Relaxed structures from a DFT study of the gas-phase ligand exchange Ru(C2H5)Cp(CO)2 + AlH3 → RuHCp(CO)2 + AlH2(C2H5)

They can include metastable forms and fragments. Learned potentials proposed many of the starting structures.

A free molecule (7 C, 6 H, 2 O and 1 Ru atoms, singlet), relaxed in ωB97X-D3(BJ):
16
pbc="F F F"
Ru 0.282 0.104 -0.69
C -0.477 0.993 1.239
H -0.366 2.049 1.484
C 0.443 -0.044 1.586
H 1.364 0.073 2.155
C -0.083 -1.264 1.066
H 0.383 -2.246 1.153
C -1.324 -0.991 0.418
H -1.977 -1.723 -0.054
C -1.569 0.417 0.527
H -2.442 0.949 0.152
C 1.071 1.644 -1.391
O 1.534 2.607 -1.807
C 1.485 -0.984 -1.616
O 2.209 -1.677 -2.172
H -0.533 0.092 -2.049

The products' complex (1 Al, 9 C, 13 H, 2 O and 1 Ru atoms, singlet), relaxed in ωB97X-D3(BJ):
26
pbc="F F F"
Ru -0.027 1.042 0.031
C 1.17 -2.731 -0.483
H 1.01 -3.817 -0.335
H 2.155 -2.523 -0.027
C 1.21 -2.426 -1.986
H 1.47 -1.371 -2.179
H 0.23 -2.6 -2.463
H 1.949 -3.039 -2.533
C -1.859 0.918 1.291
H -2.388 -0.024 1.433
C -0.793 1.403 2.096
H -0.378 0.892 2.964
C -0.362 2.665 1.558
H 0.427 3.3 1.959
C -1.159 2.939 0.414
H -1.075 3.818 -0.225
C -2.083 1.856 0.232
H -2.847 1.781 -0.54
C 0.531 1.457 -1.721
O 0.84 1.724 -2.787
C 1.712 0.468 0.494
O 2.766 0.171 0.813
Al -0.27 -1.828 0.516
H -1.787 -2.167 0.105
H -0.051 -1.574 2.087
H -0.39 -0.334 -0.717

The reactants' complex (1 Al, 9 C, 13 H, 2 O and 1 Ru atoms, singlet), relaxed in ωB97X-D3(BJ):
26
pbc="F F F"
Ru 0.769 0.013 -0.492
C -0.625 -0.938 -1.796
H -0.615 -0.354 -2.731
H -0.288 -1.951 -2.066
C -2.041 -1.014 -1.23
H -2.44 -0.023 -0.964
H -2.738 -1.461 -1.961
H -2.086 -1.63 -0.317
C 1.828 1.975 -0.111
H 2.912 2.067 -0.06
C 0.961 1.714 0.979
H 1.256 1.553 2.016
C -0.389 1.669 0.477
H -1.285 1.5 1.073
C -0.338 1.938 -0.921
H -1.193 1.966 -1.595
C 1.022 2.102 -1.3
H 1.386 2.328 -2.301
C 2.107 -0.929 -1.418
O 2.923 -1.491 -1.987
C 0.506 -1.312 0.715
O 0.3 -2.084 1.571
Al -0.432 -1.474 3.478
H -1.761 -0.776 2.931
H -0.522 -2.892 4.184
H 0.782 -0.495 3.825
